Relaxed structures: R-3m BaSiF6(11-20) on R3m InSe(0001)

3 cells of BaSiF6(11-20) on 6 of InSe(0001), with [0001] along [10-10]; the film is strained by +0.4% and −2.3% in the plane and +1.0% along its normal. The learned potential PET-MAD placed the film on the substrate, for up to three pairs of terminations. DFT then relaxed up to 6 Å on each side of the interface, with the rest of the substrate held and the rest of the film rigid, and the same atoms of each slab alone.

The interface (18 Ba, 108 F, 36 In, 36 Se and 18 Si atoms), relaxed in r2SCAN+rVV10:
216
Lattice="0 6.9663 0 -12.066 0 0 0 0 60.48" pbc="T T F"
Se -12.061 0.006 7.534
Se -8.039 0.006 7.534
Se -4.017 0.006 7.534
Se -10.05 3.489 7.534
Se -6.028 3.489 7.534
Se -2.006 3.489 7.534
In -12.061 2.328 8.807
In -8.039 2.328 8.807
In -4.017 2.328 8.807
In -10.05 5.812 8.807
In -6.028 5.812 8.807
In -2.006 5.812 8.807
In -8.044 2.322 11.602
In -4.022 2.322 11.602
In 0 2.322 11.602
In -10.055 5.805 11.602
In -6.033 5.805 11.602
In -2.011 5.805 11.602
Se -8.044 0 12.873
Se -4.022 0 12.873
Se 0 0 12.873
Se -10.055 3.483 12.873
Se -6.033 3.483 12.873
Se -2.011 3.483 12.873
Se -8.044 2.322 15.977
Se -4.022 2.322 15.977
Se 0 2.322 15.977
Se -10.055 5.805 15.977
Se -6.033 5.805 15.977
Se -2.011 5.805 15.977
In -10.055 1.161 17.247
In -6.033 1.161 17.247
In -2.011 1.161 17.247
In -8.044 4.644 17.247
In -4.022 4.644 17.247
In 0 4.644 17.247
In -10.055 1.161 20.035
In -6.033 1.161 20.035
In -2.011 1.161 20.035
In -8.044 4.644 20.035
In -4.022 4.644 20.035
In 0 4.644 20.035
Se -8.044 2.322 21.305
Se -4.022 2.322 21.305
Se 0 2.322 21.305
Se -10.055 5.805 21.305
Se -6.033 5.805 21.305
Se -2.011 5.805 21.305
Se -10.055 1.161 24.409
Se -6.033 1.161 24.409
Se -2.011 1.161 24.409
Se -8.044 4.644 24.409
Se -4.022 4.644 24.409
Se 0 4.644 24.409
In -8.042 0.004 25.676
In -4.027 0 25.671
In -10.061 3.483 25.664
In -6.027 3.48 25.698
In -2.013 3.49 25.67
In -12.06 6.962 25.688
In -10.063 3.473 28.435
In -2.018 3.518 28.447
In -12.046 0 28.483
In -6.047 3.484 28.507
In -8.028 6.965 28.46
In -4.019 6.966 28.451
Se -10.026 1.17 29.737
Se -2.005 1.19 29.66
Se -8.081 4.641 29.706
Se 0 4.628 29.745
Se -6.022 1.145 29.766
Se -4.023 4.667 29.755
F -10.305 5.532 32.444
F -11.602 0.626 32.463
F -3.51 2.862 32.475
F -6.305 3.276 32.454
F -7.539 5.391 32.536
F -2.272 0.768 32.586
F -9.548 0.591 33.581
F -8.345 3.341 33.62
Si -6.917 4.291 33.62
F -5.493 5.236 33.644
F -0.281 5.568 33.628
Si -10.944 6.559 33.587
Ba -6.927 0.804 33.709
F -4.328 0.906 33.672
Si -2.912 1.863 33.659
F -1.487 2.815 33.651
Ba -10.949 3.076 33.703
Ba -2.897 5.345 33.722
F -11.584 0.583 34.833
F -3.556 2.914 34.847
F -6.266 3.244 34.811
F -10.289 5.557 34.813
F -2.291 0.892 34.918
F -7.529 5.266 34.884
F -5.588 0.593 36.083
F -8.257 0.923 36.085
F -9.623 2.917 36.088
F -0.211 3.24 36.086
F -1.57 5.236 36.087
F -4.233 5.568 36.091
Ba -0.892 0.754 37.247
Ba -4.915 3.079 37.248
Ba -8.935 5.405 37.238
F -3.554 0.588 37.275
F -10.303 0.926 37.275
Si -8.937 1.919 37.275
F -7.571 2.911 37.267
F -2.256 3.245 37.276
Si -0.89 4.239 37.276
F -11.591 5.235 37.265
F -6.277 5.563 37.285
Si -4.918 6.563 37.277
F -5.583 0.596 38.462
F -8.262 0.922 38.461
F -9.605 2.918 38.462
F -0.218 3.244 38.461
F -1.561 5.24 38.462
F -4.24 5.566 38.461
F -11.62 0.594 39.678
F -2.235 0.918 39.677
F -3.576 2.916 39.678
F -6.257 3.24 39.677
F -7.598 5.238 39.678
F -10.279 5.563 39.677
F -9.592 0.608 40.867
Ba -6.924 0.757 40.869
F -4.259 0.908 40.875
Si -2.903 1.918 40.87
F -1.548 2.93 40.867
Ba -10.946 3.079 40.869
F -8.281 3.23 40.875
Si -6.925 4.24 40.87
F -5.57 5.252 40.867
Ba -2.902 5.401 40.869
F -0.237 5.552 40.875
Si -10.947 6.563 40.87
F -11.616 0.596 42.063
F -2.229 0.922 42.062
F -3.572 2.918 42.063
F -6.251 3.244 42.062
F -7.594 5.24 42.063
F -10.273 5.566 42.062
F -5.587 0.594 43.279
F -8.268 0.918 43.278
F -9.609 2.916 43.279
F -0.224 3.24 43.278
F -1.565 5.238 43.279
F -4.246 5.563 43.278
F -3.559 0.608 44.468
Ba -0.891 0.757 44.47
F -10.292 0.908 44.476
Si -8.936 1.918 44.471
F -7.581 2.93 44.468
Ba -4.913 3.079 44.47
F -2.248 3.23 44.476
Si -0.892 4.24 44.471
F -11.603 5.252 44.468
Ba -8.935 5.401 44.47
F -6.27 5.552 44.476
Si -4.914 6.563 44.471
F -5.583 0.596 45.664
F -8.262 0.922 45.663
F -9.605 2.918 45.664
F -0.218 3.244 45.663
F -1.561 5.24 45.664
F -4.24 5.566 45.663
F -11.62 0.594 46.88
F -2.235 0.918 46.879
F -3.576 2.916 46.88
F -6.257 3.24 46.879
F -7.598 5.238 46.88
F -10.279 5.563 46.879
F -9.579 0.591 48.068
Ba -6.924 0.757 48.114
F -4.269 0.927 48.083
Si -2.901 1.919 48.062
F -1.535 2.913 48.068
Ba -10.946 3.079 48.114
F -8.291 3.249 48.083
Si -6.923 4.241 48.062
F -5.557 5.235 48.068
Ba -2.902 5.401 48.114
F -0.247 5.572 48.083
Si -10.945 6.563 48.062
F -11.611 0.598 49.259
F -2.224 0.921 49.256
F -3.567 2.92 49.259
F -6.246 3.244 49.256
F -7.589 5.242 49.259
F -10.268 5.566 49.256
F -5.563 0.592 50.546
F -8.312 0.907 50.536
F -9.585 2.914 50.546
F -0.268 3.229 50.536
F -1.541 5.237 50.546
F -4.29 5.551 50.536
Ba -0.892 0.748 51.62
Ba -4.914 3.07 51.62
Ba -8.936 5.392 51.62
F -3.496 0.549 51.741
F -7.518 2.871 51.741
F -11.54 5.193 51.741
F -10.359 0.951 51.767
Si -8.938 1.911 51.78
F -2.315 3.273 51.767
Si -0.894 4.233 51.78
F -6.337 5.596 51.767
Si -4.916 6.555 51.78
F -5.524 0.644 52.913
F -8.31 0.86 52.904
F -9.546 2.966 52.913
F -0.266 3.182 52.904
F -1.502 5.288 52.913
F -4.288 5.504 52.904

The strained slab of R-3m BaSiF6(11-20) alone (18 Ba, 108 F and 18 Si atoms), relaxed in r2SCAN+rVV10:
144
Lattice="0 6.9663 0 -12.066 0 0 0 0 33.6" pbc="T T F"
F -11.56 0.659 6.606
F -2.289 0.866 6.602
F -3.516 2.982 6.604
F -6.314 3.188 6.599
F -7.537 5.303 6.604
F -10.334 5.51 6.601
F -9.525 0.559 7.749
Si -2.901 1.923 7.729
F -1.481 2.881 7.748
Si -6.923 4.245 7.729
Si -10.944 6.567 7.729
F -4.323 0.967 7.754
F -8.345 3.289 7.752
F -5.503 5.203 7.75
F -0.301 5.612 7.751
Ba -6.923 0.763 7.869
Ba -10.945 3.085 7.869
Ba -2.902 5.407 7.869
F -11.573 0.606 8.964
F -2.265 0.919 8.961
F -3.53 2.928 8.965
F -6.289 3.242 8.963
F -7.549 5.249 8.966
F -10.308 5.563 8.962
F -5.581 0.6 10.213
F -8.266 0.928 10.215
F -9.604 2.922 10.214
F -0.224 3.25 10.213
F -1.558 5.244 10.213
F -4.247 5.572 10.213
F -3.55 0.597 11.395
Ba -0.891 0.764 11.367
F -10.299 0.929 11.397
Si -8.936 1.924 11.409
F -7.572 2.918 11.394
Ba -4.913 3.086 11.367
F -2.255 3.251 11.399
Si -0.892 4.247 11.409
F -11.594 5.24 11.394
Ba -8.934 5.408 11.367
F -6.277 5.574 11.399
Si -4.913 6.569 11.409
F -5.581 0.602 12.59
F -8.26 0.928 12.589
F -9.603 2.925 12.59
F -0.216 3.251 12.589
F -1.559 5.247 12.59
F -4.238 5.573 12.589
F -11.618 0.601 13.806
F -2.233 0.925 13.805
F -3.574 2.923 13.806
F -6.255 3.247 13.805
F -7.596 5.245 13.806
F -10.277 5.569 13.805
F -9.59 0.615 14.995
Ba -6.922 0.763 14.997
F -4.257 0.914 15.003
Si -2.901 1.925 14.998
F -1.546 2.937 14.995
Ba -10.944 3.086 14.997
F -8.279 3.236 15.003
Si -6.923 4.247 14.998
F -5.568 5.259 14.995
Ba -2.9 5.408 14.997
F -0.235 5.559 15.003
Si -10.945 6.569 14.998
F -11.614 0.602 16.191
F -2.227 0.928 16.19
F -3.57 2.925 16.191
F -6.249 3.251 16.19
F -7.592 5.247 16.191
F -10.271 5.573 16.19
F -5.585 0.601 17.407
F -8.266 0.925 17.406
F -9.607 2.923 17.407
F -0.222 3.247 17.406
F -1.563 5.245 17.407
F -4.244 5.569 17.406
F -3.557 0.615 18.596
Ba -0.889 0.763 18.598
F -10.29 0.914 18.604
Si -8.934 1.925 18.599
F -7.579 2.937 18.596
Ba -4.911 3.086 18.598
F -2.246 3.236 18.604
Si -0.89 4.247 18.599
F -11.601 5.259 18.596
Ba -8.933 5.408 18.598
F -6.268 5.559 18.604
Si -4.912 6.569 18.599
F -5.581 0.602 19.792
F -8.26 0.928 19.791
F -9.603 2.925 19.792
F -0.216 3.251 19.791
F -1.559 5.247 19.792
F -4.238 5.573 19.791
F -11.618 0.601 21.008
F -2.233 0.925 21.007
F -3.574 2.923 21.008
F -6.255 3.247 21.007
F -7.596 5.245 21.008
F -10.277 5.569 21.007
F -9.577 0.598 22.196
Ba -6.922 0.763 22.242
F -4.267 0.934 22.211
Si -2.899 1.926 22.19
F -1.533 2.92 22.196
Ba -10.944 3.086 22.242
F -8.289 3.256 22.211
Si -6.921 4.248 22.19
F -5.555 5.242 22.196
Ba -2.9 5.408 22.242
F -0.245 5.578 22.211
Si -10.943 6.57 22.19
F -11.609 0.605 23.387
F -2.222 0.928 23.383
F -3.565 2.927 23.387
F -6.244 3.25 23.383
F -7.587 5.249 23.387
F -10.266 5.572 23.383
F -5.561 0.599 24.674
F -8.31 0.914 24.664
F -9.583 2.921 24.674
F -0.266 3.236 24.664
F -1.539 5.244 24.674
F -4.288 5.558 24.664
Ba -0.89 0.755 25.748
Ba -4.912 3.077 25.748
Ba -8.934 5.399 25.748
F -3.494 0.556 25.869
F -10.357 0.958 25.895
Si -8.936 1.918 25.908
F -7.516 2.878 25.869
F -2.313 3.28 25.895
Si -0.892 4.24 25.908
F -11.538 5.2 25.869
F -6.335 5.603 25.895
Si -4.914 6.562 25.908
F -5.521 0.65 27.041
F -8.308 0.867 27.032
F -9.544 2.973 27.041
F -0.264 3.189 27.032
F -1.5 5.295 27.041
F -4.286 5.511 27.032
